Relaxed structures: Mo0.25W0.75Te2 on WTe2

In the stack, the two sheets are strained by up to about 3% to share a cell.

The stack (Mo3Te50W22), relaxed in r2SCAN+rVV10:
75
Lattice="12.5241 0 0 6.262 10.8462 0 0 0 25.0965" pbc="T T F"
Te 7.225 0.278 6.973
Te 3.854 1.113 6.972
Te 13.006 1.946 6.972
Te 9.634 2.781 6.972
Te 6.262 3.615 6.973
Te 2.89 4.45 6.972
Te 12.043 5.284 6.972
Te 8.671 6.118 6.972
Te 5.299 6.952 6.972
Te 14.451 7.787 6.972
Te 11.079 8.621 6.972
Te 7.707 9.456 6.973
Te 16.859 10.29 6.973
W 0 0 8.8
W 9.151 0.834 8.8
W 5.78 1.669 8.8
W 2.41 2.504 8.799
W 11.561 3.336 8.798
W 8.189 4.17 8.799
W 4.819 5.007 8.799
W 13.97 5.841 8.796
W 10.597 6.673 8.797
W 7.226 7.508 8.8
W 16.377 8.344 8.798
W 13.004 9.178 8.797
W 9.633 10.012 8.799
Te 7.222 0.279 10.629
Te 3.855 1.114 10.629
Te 13.009 1.947 10.626
Te 9.635 2.778 10.629
Te 6.263 3.616 10.631
Te 2.893 4.454 10.623
Te 12.045 5.282 10.619
Te 8.671 6.114 10.627
Te 5.298 6.954 10.627
Te 14.447 7.789 10.62
Te 11.076 8.619 10.623
Te 7.707 9.455 10.629
Te 16.857 10.291 10.628
Te 2.398 0.171 14.522
Te 8.661 0.171 14.526
Te 5.53 1.977 14.52
Te 11.786 1.979 14.524
Te 2.395 3.782 14.531
Te 8.656 3.787 14.522
Te 5.528 5.589 14.522
Te 11.788 5.595 14.531
Te 8.66 7.403 14.528
Te 14.925 7.398 14.53
Te 5.529 9.207 14.522
Te 11.795 9.212 14.526
Mo 0.31 0.17 16.298
W 6.568 0.171 16.299
W 3.444 1.971 16.299
W 9.705 1.983 16.299
Mo 6.572 3.785 16.299
W 12.827 3.785 16.3
W 3.444 5.597 16.299
W 9.704 5.589 16.299
W 6.566 7.4 16.298
Mo 12.835 7.401 16.301
W 9.706 9.215 16.298
W 15.968 9.204 16.299
Te 2.397 0.17 18.072
Te 8.659 0.17 18.068
Te 5.528 1.978 18.072
Te 11.79 1.978 18.072
Te 2.397 3.785 18.068
Te 8.66 3.785 18.072
Te 5.528 5.593 18.072
Te 11.79 5.593 18.072
Te 8.659 7.401 18.068
Te 14.922 7.401 18.072
Te 5.528 9.208 18.072
Te 11.79 9.208 18.072
